Relaxed surfaces of Ba3O4 (P63mc)

Miller indices refer to the conventional cell with roughly a = 4.4 Å, c = 19.3 Å. A slab's termination, or an adsorbate's site, needn't be the most stable one. Unless it was free, the lattice is the bulk crystal's, which may come from another functional.

A (0001) slab (6 Ba and 8 O atoms), relaxed in r2SCAN with the first 6 atoms held:
14
Lattice="4.4407 0 0 -2.2204 3.8458 0 0 0 32.8819" pbc="T T F"
O 2.22 1.282 13.859
Ba 0 2.564 14.89
O 2.22 1.282 15.334
O 0 2.564 17.548
Ba 2.22 1.282 17.953
O 2.22 1.282 20.576
Ba 0 2.564 8.309
O 2.22 1.282 8.524
O 0 2.564 10.869
Ba 2.22 1.282 11.143
Ba 0 2.564 20.573
O 0 2.564 23.098
Ba 2.22 1.282 23.785
O 0 2.564 24.584

A (10-10) slab (18 Ba and 24 O atoms), relaxed in r2SCAN with the first 14 atoms held:
42
Lattice="4.4407 0 0 0 19.2966 0 0 0 24.7735" pbc="T T F"
O 0 1.105 11.746
Ba 0 5.068 11.746
O 0 7.726 11.746
Ba 0 11.114 11.746
O 0 13.685 11.746
O 0 15.16 11.746
Ba 0 17.779 11.746
Ba 2.22 1.466 13.028
O 2.22 4.037 13.028
O 2.22 5.511 13.028
Ba 2.22 8.13 13.028
O 2.22 10.753 13.028
Ba 2.22 14.716 13.028
O 2.22 17.374 13.028
O 2.22 15.023 7.825
Ba 2.22 5.328 7.879
O 2.22 7.715 8.041
Ba 2.22 11.133 8.004
O 2.22 13.56 8.003
Ba 2.22 17.686 7.954
O 2.22 0.782 8.278
O 0 4.132 9.008
O 0 5.601 9.149
O 0 10.826 9.136
Ba 0 14.648 9.104
Ba 0 1.466 9.178
Ba 0 8.18 9.226
O 0 17.31 9.172
Ba 2.22 17.828 15.548
O 2.22 1.178 15.638
O 2.22 7.661 15.601
Ba 2.22 11.114 15.596
O 2.22 15.249 15.625
Ba 2.22 5 15.67
O 2.22 13.78 15.766
O 0 10.43 16.495
O 0 17.363 16.733
Ba 0 1.484 16.77
O 0 3.912 16.771
Ba 0 8.037 16.82
O 0 5.374 16.948
Ba 0 14.976 16.895

A (11-20) slab (30 Ba and 40 O atoms), relaxed in r2SCAN:
70
Lattice="7.6916 0 0 0 19.2966 0 0 0 24.6815" pbc="T T F"
O 5.162 5.451 7.824
O 2.529 15.099 7.824
Ba 2.626 5.278 7.871
Ba 5.212 8.104 7.926
Ba 5.066 14.926 7.871
Ba 2.48 17.753 7.926
Ba 5.045 1.421 8.033
Ba 2.647 11.069 8.033
O 4.911 4.014 8.089
O 2.766 7.719 8.074
O 2.781 13.662 8.089
O 4.926 17.368 8.074
O 2.769 0.905 8.313
O 4.923 10.553 8.313
O 1.326 4.081 10.034
O 6.366 13.729 10.034
O 6.325 1.121 10.129
Ba 6.404 5.046 10.071
O 1.32 5.552 10.086
O 6.401 7.714 10.087
O 1.366 10.77 10.129
Ba 1.287 14.694 10.071
O 6.372 15.201 10.086
O 1.291 17.362 10.087
Ba 1.259 1.511 10.165
Ba 1.307 8.146 10.152
Ba 6.433 11.16 10.165
Ba 6.385 17.794 10.152
O 2.512 1.119 12.341
Ba 5.05 1.497 12.341
O 5.136 4.047 12.341
Ba 2.575 5.072 12.341
O 5.147 5.519 12.341
O 2.58 7.716 12.341
Ba 5.139 8.127 12.341
O 5.18 10.767 12.341
Ba 2.642 11.145 12.341
O 2.556 13.695 12.341
Ba 5.116 14.72 12.341
O 2.545 15.167 12.341
O 5.112 17.364 12.341
Ba 2.552 17.775 12.341
Ba 1.259 1.511 14.517
Ba 1.307 8.146 14.53
Ba 6.433 11.16 14.517
Ba 6.385 17.794 14.53
O 6.325 1.121 14.553
O 1.326 4.081 14.647
Ba 6.404 5.046 14.61
O 1.32 5.552 14.596
O 6.401 7.714 14.594
O 1.366 10.77 14.553
O 6.366 13.729 14.647
Ba 1.287 14.694 14.61
O 6.372 15.201 14.596
O 1.291 17.362 14.594
O 2.769 0.905 16.368
O 4.923 10.553 16.368
Ba 5.045 1.421 16.648
O 4.911 4.014 16.592
O 2.766 7.719 16.607
Ba 2.647 11.069 16.648
O 2.781 13.662 16.592
O 4.926 17.368 16.607
Ba 2.626 5.278 16.811
Ba 5.212 8.104 16.755
Ba 5.066 14.926 16.811
Ba 2.48 17.753 16.755
O 5.162 5.451 16.858
O 2.529 15.099 16.858

A (21-30) slab (48 Ba and 64 O atoms), relaxed in r2SCAN:
112
Lattice="11.7491 0 0 0 19.2966 0 0 0 26.4595" pbc="T T F"
Ba 2.608 5.461 7.91
O 2.566 15 7.855
Ba 2.477 17.649 7.946
Ba 2.634 11.012 8.134
O 2.738 13.552 8.098
O 2.764 7.889 8.196
O 2.695 0.803 8.427
O 5.106 5.498 8.356
Ba 5.028 14.807 8.38
Ba 4.932 1.451 8.464
Ba 5.223 8.167 8.513
O 4.851 17.241 8.514
O 4.7 4.087 8.592
O 4.824 10.584 8.881
O 10.003 14.955 9.233
Ba 10.047 5.557 9.262
Ba 10.069 17.616 9.304
O 10.058 13.494 9.447
Ba 10.11 10.991 9.536
O 0.708 4.246 9.587
O 10.124 7.968 9.555
O 10.195 0.757 9.658
Ba 0.792 14.511 9.729
O 0.776 17.178 9.729
Ba 0.775 1.597 9.825
O 0.815 5.705 9.786
Ba 0.937 8.258 10.018
O 0.852 10.859 9.953
O 5.858 1.119 10.714
Ba 5.899 5.058 10.795
O 5.834 13.698 10.817
O 5.872 15.168 10.812
Ba 5.904 17.767 10.765
O 5.885 7.723 10.858
Ba 5.904 11.167 11.014
O 8.559 4.153 11.1
Ba 8.443 1.526 11.167
Ba 8.43 14.613 11.244
O 8.454 17.263 11.205
O 8.47 5.618 11.257
O 8.528 10.792 11.416
Ba 8.377 8.2 11.461
Ba 1.628 17.77 12.094
O 1.619 1.13 12.218
Ba 1.664 5.099 12.245
O 1.631 15.149 12.208
O 1.68 13.684 12.336
O 1.692 7.726 12.381
Ba 1.749 11.154 12.401
Ba 4.114 1.483 12.603
O 4.165 4.032 12.686
O 4.192 5.504 12.736
Ba 4.155 14.756 12.738
O 4.158 17.391 12.65
Ba 4.207 8.116 12.851
O 4.242 10.752 12.884
O 9.186 1.103 13.575
Ba 9.22 17.764 13.609
Ba 9.272 5.108 13.722
O 9.236 15.152 13.723
O 9.269 7.743 13.809
O 9.262 13.681 13.773
Ba 9.314 11.131 13.856
Ba 11.678 1.506 14.059
O 11.748 4.035 14.123
O 11.736 17.374 14.079
O 0.059 10.779 14.241
Ba 0.014 14.748 14.215
O 0.047 5.5 14.252
Ba 0.051 8.122 14.366
O 4.9 1.144 15.044
Ba 5.05 17.848 14.999
Ba 4.997 4.965 15.216
O 4.958 15.266 15.202
O 4.973 7.615 15.255
Ba 4.984 11.174 15.293
Ba 7.524 1.518 15.446
O 4.869 13.801 15.359
O 7.593 4.05 15.642
O 7.555 5.52 15.648
O 7.542 17.372 15.602
Ba 7.523 8.119 15.695
O 7.569 10.767 15.745
Ba 7.529 14.706 15.665
Ba 0.742 17.907 16.442
O 0.827 1.211 16.506
Ba 0.903 11.246 16.634
Ba 0.886 4.863 16.731
O 0.903 7.53 16.73
O 0.863 15.353 16.674
O 3.233 10.405 16.802
Ba 3.318 1.342 16.924
O 0.97 13.895 16.873
O 3.303 17.616 16.904
O 3.37 3.846 17.013
O 3.425 5.306 17.227
Ba 3.359 7.967 17.155
Ba 3.381 15.206 17.197
O 8.604 0.936 17.579
O 8.577 7.593 17.945
O 8.727 13.735 17.868
Ba 8.205 17.815 17.947
O 10.732 10.451 18.033
Ba 8.496 11.1 17.996
Ba 8.4 5.159 18.079
O 8.321 15.147 18.103
Ba 10.794 1.364 18.325
O 10.663 17.537 18.263
O 10.69 3.903 18.362
Ba 10.95 8.001 18.513
Ba 10.82 15.109 18.55
O 10.862 5.352 18.605
